Relaxed structures: BiScO3/Sr0.5Ca0.5Zr0.25Sn0.75O3 on KTaO3(001)

Each layer is strained to the substrate's lattice, and an alloy is one ordered cell. In a superlattice, the layers' middles were held while the interfaces relaxed.

Bulk Sr0.5Ca0.5Zr0.25Sn0.75O3, strained in its (001) plane, started from a⁻a⁻c⁺ tilts (Sr0.5Ca0.5Zr0.25Sn0.75O3), relaxed in r2SCAN:
{"group": "P-1", "cell": {"a": 5.643, "b": 5.643, "c": 8.084, "alpha": 90.02, "beta": 90.23, "gamma": 90.0}, "sites": [["Ca", "2i", 0.462, 0.0079, 0.7466], ["O", "2i", 0.0406, 0.9308, 0.7475], ["O", "2i", 0.2056, 0.299, 0.9679], ["O", "2i", 0.2086, 0.293, 0.537], ["O", "2i", 0.2963, 0.7966, 0.4482], ["O", "2i", 0.3012, 0.7966, 0.0507], ["O", "2i", 0.4941, 0.4061, 0.2512], ["Sn", "1b", 0, 0, 0.5], ["Sn", "1e", 0.5, 0.5, 0], ["Sn", "1h", 0.5, 0.5, 0.5], ["Sr", "2i", 0.0363, 0.5058, 0.2512], ["Zr", "1a", 0, 0, 0]]}

Bulk Sr0.5Ca0.5Zr0.25Sn0.75O3, strained in its (001) plane, started from a⁻a⁻c⁻ tilts (Sr0.5Ca0.5Zr0.25Sn0.75O3), relaxed in r2SCAN:
{"group": "P-1", "cell": {"a": 5.643, "b": 5.643, "c": 8.132, "alpha": 90.06, "beta": 90.12, "gamma": 90.0}, "sites": [["Ca", "2i", 0.485, 0.0122, 0.7568], ["O", "2i", 0.0522, 0.0408, 0.7472], ["O", "2i", 0.1978, 0.6975, 0.5031], ["O", "2i", 0.2022, 0.3018, 0.0338], ["O", "2i", 0.3017, 0.1989, 0.4478], ["O", "2i", 0.3112, 0.8063, 0.996], ["O", "2i", 0.4619, 0.4369, 0.7485], ["Sn", "1b", 0, 0, 0.5], ["Sn", "1e", 0.5, 0.5, 0], ["Sn", "1h", 0.5, 0.5, 0.5], ["Sr", "2i", 0.0022, 0.4966, 0.7433], ["Zr", "1a", 0, 0, 0]]}

A superlattice of the two layers (11 Bi, 6 Ca, 72 O, 11 Sc, 10 Sn, 7 Sr and 3 Zr atoms), relaxed in r2SCAN:
120
Lattice="5.643 0 0 0 5.643 0 -0.0087 0.1071 48.582" pbc="T T T"
O 3.876 1.14 0.413
O 4.477 3.946 0.445
O 0.602 0.21 2.035
Bi 5.577 2.595 2.01
O 2.216 2.959 2.021
Bi 2.826 5.443 1.995
O 3.909 1.103 3.572
O 4.597 3.893 3.619
Sc 2.843 2.821 4.062
Sc 5.632 5.643 4.051
O 1.069 1.745 4.5
O 1.776 4.571 4.48
Bi 2.768 0.199 6.082
O 3.463 2.65 6.084
Bi 0.052 3.021 6.071
O 5.002 5.48 6.084
O 1.061 1.74 7.659
O 1.761 4.562 7.659
Sc 2.821 2.821 8.112
Sc 0 5.643 8.112
O 3.882 1.081 8.565
O 4.582 3.903 8.565
O 0.639 0.169 10.14
Bi 5.594 2.619 10.14
O 2.183 2.99 10.14
Bi 2.87 5.44 10.14
O 3.882 1.081 11.715
O 4.582 3.903 11.715
Sc 2.821 2.821 12.168
Sc 0 5.643 12.168
O 1.061 1.74 12.621
O 1.761 4.562 12.621
Bi 2.773 0.203 14.196
O 3.46 2.653 14.196
Bi 0.049 3.024 14.196
O 5.004 5.474 14.196
O 1.05 1.744 15.772
O 1.754 4.56 15.763
Sc 2.829 2.828 16.217
Sc 5.632 5.636 16.206
O 3.869 1.071 16.675
O 4.584 3.901 16.682
O 0.632 0.207 18.222
O 2.196 2.945 18.222
Bi 5.625 2.591 18.259
Bi 2.852 5.467 18.251
O 3.858 1.048 19.836
O 4.623 3.827 19.979
Sc 2.78 2.83 20.26
Sc 0.018 5.648 20.262
O 1.658 4.478 20.621
O 1.06 1.724 20.661
Bi -0.003 3.107 22.12
Sr 2.764 0.229 22.277
O 3.386 2.75 22.316
O 5.211 5.459 22.31
O 1.202 1.682 23.927
O 1.717 4.505 24.079
Sn 2.84 2.838 24.362
Zr 0.003 5.656 24.356
O 4 1.205 24.661
O 4.494 3.981 24.796
O 0.41 0.249 26.393
Ca 5.589 2.617 26.41
O 2.281 2.883 26.379
Sr 2.859 5.463 26.379
O 4.492 4.001 27.97
O 3.998 1.212 28.081
Sn 2.819 2.851 28.385
Sn 0.003 5.67 28.385
O 1.651 4.492 28.693
O 1.15 1.7 28.805
Sr 2.789 0.241 30.392
O 3.353 2.821 30.39
Ca 0.044 3.072 30.372
O 5.247 5.449 30.379
O 1.145 1.739 32.004
O 1.684 4.523 32.154
Sn 2.818 2.863 32.414
Zr -0.003 5.684 32.414
O 3.952 1.202 32.673
O 4.492 3.986 32.823
O 2.288 2.904 34.444
Sr 2.85 5.488 34.444
O 0.387 0.279 34.455
Ca 5.594 2.656 34.462
O 4.491 4.027 36.037
O 3.985 1.233 36.157
Sn 2.817 2.879 36.456
Sn -0.005 5.701 36.456
O 1.649 4.525 36.754
O 1.143 1.731 36.875
Ca 0.039 3.102 38.449
Sr 2.784 0.271 38.467
O 3.346 2.854 38.467
O 5.247 5.479 38.457
O 1.141 1.772 40.092
O 1.681 4.557 40.237
Sn 2.815 2.896 40.497
Zr -0.006 5.716 40.501
O 3.949 1.236 40.761
O 4.488 4.02 40.91
O 0.381 0.305 42.548
Ca 5.589 2.687 42.549
O 2.283 2.944 42.528
Sr 2.846 5.521 42.529
O 4.49 4.056 44.135
O 3.984 1.274 44.23
Sn 2.814 2.911 44.536
Sn 5.634 5.74 44.556
O 1.651 4.555 44.852
O 1.145 1.77 44.954
Ca 0.033 3.167 46.503
O 5.232 5.519 46.545
Sr 2.784 0.308 46.552
O 3.354 2.854 46.566
O 1.072 1.871 48.175
O 1.718 4.648 48.324
Sc 0.025 0.12 48.535
Sn 2.769 2.94 48.555
